Relaxed surfaces of LaAg2Al3 (P6/mmm)

Miller indices refer to the conventional cell with roughly a = 5.7 Å, c = 4.3 Å. A slab's termination, or an adsorbate's site, needn't be the most stable one. Unless it was free, the lattice is the bulk crystal's, which may come from another functional.

A (0001) slab (4 Ag, 6 Al and 2 La atoms), relaxed in RPBE with the first 6 atoms held:
12
Lattice="5.6817 0 0 -2.8408 4.9205 0 0 0 22.3201" pbc="T T F"
Ag 2.841 1.64 6.511
Ag 0 3.28 6.511
La 0 0 6.822
Al 2.841 0 8.797
Al -1.42 2.46 8.797
Al 1.42 2.46 8.797
Ag 2.841 1.64 11.048
Ag 0 3.28 11.048
La 0 0 11.085
Al 2.841 0 13.375
Al -1.42 2.46 13.375
Al 1.42 2.46 13.375

A (0001) slab with H added as an adsorbate (4 Ag, 6 Al, 1 H and 2 La atoms), relaxed in RPBE with the first 6 atoms held:
13
Lattice="5.6817 0 0 -2.8408 4.9205 0 0 0 22.3201" pbc="T T F"
Al 2.841 0 6.469
Al -1.42 2.46 6.469
Al 1.42 2.46 6.469
La 0 0 8.797
Ag 2.841 1.64 8.797
Ag 0 3.28 8.797
Al -1.424 2.466 11.002
Al 1.425 2.463 11.095
Al -0.005 4.918 11.095
La -0.02 0.034 13.032
Ag 2.821 1.625 13.369
Ag 0.024 3.29 13.369
H -1.237 2.143 14.268

A (0001) slab with H added as an adsorbate (4 Ag, 6 Al, 1 H and 2 La atoms), relaxed in RPBE with the first 6 atoms held:
13
Lattice="5.6817 0 0 -2.8408 4.9205 0 0 0 22.3201" pbc="T T F"
Al 2.841 0 6.469
Al -1.42 2.46 6.469
Al 1.42 2.46 6.469
La 0 0 8.797
Ag 2.841 1.64 8.797
Ag 0 3.28 8.797
Al -1.42 2.46 11
Al 2.841 0 11.094
Al 1.42 2.46 11.094
La 0 0 13.042
Ag 2.817 1.627 13.365
Ag 0.023 3.294 13.365
H -1.42 2.46 14.297

A (0001) slab with H added as an adsorbate (4 Ag, 6 Al, 1 H and 2 La atoms), relaxed in RPBE with the first 6 atoms held:
13
Lattice="5.6817 0 0 -2.8408 4.9205 0 0 0 22.3201" pbc="T T F"
Al 2.841 0 6.469
Al -1.42 2.46 6.469
Al 1.42 2.46 6.469
La 0 0 8.797
Ag 2.841 1.64 8.797
Ag 0 3.28 8.797
Al 1.406 2.452 11.039
Al -0.015 4.912 11.039
Al -1.408 2.467 11.079
La 2.778 4.884 13.048
Ag 2.874 1.659 13.31
Ag -0.03 3.263 13.319
H 1.052 3.888 14.563

A (0001) slab with H added as an adsorbate (4 Ag, 6 Al, 1 H and 2 La atoms), relaxed in RPBE with the first 6 atoms held:
13
Lattice="5.6817 0 0 -2.8408 4.9205 0 0 0 22.3201" pbc="T T F"
Al 2.841 0 6.469
Al -1.42 2.46 6.469
Al 1.42 2.46 6.469
La 0 0 8.797
Ag 2.841 1.64 8.797
Ag 0 3.28 8.797
Al -1.401 2.472 11.046
Al 1.401 2.472 11.046
Al 0 4.897 11.046
La 0 0 13.046
Ag 2.841 1.64 13.243
Ag 0 3.28 13.328
H 0 3.28 15.004
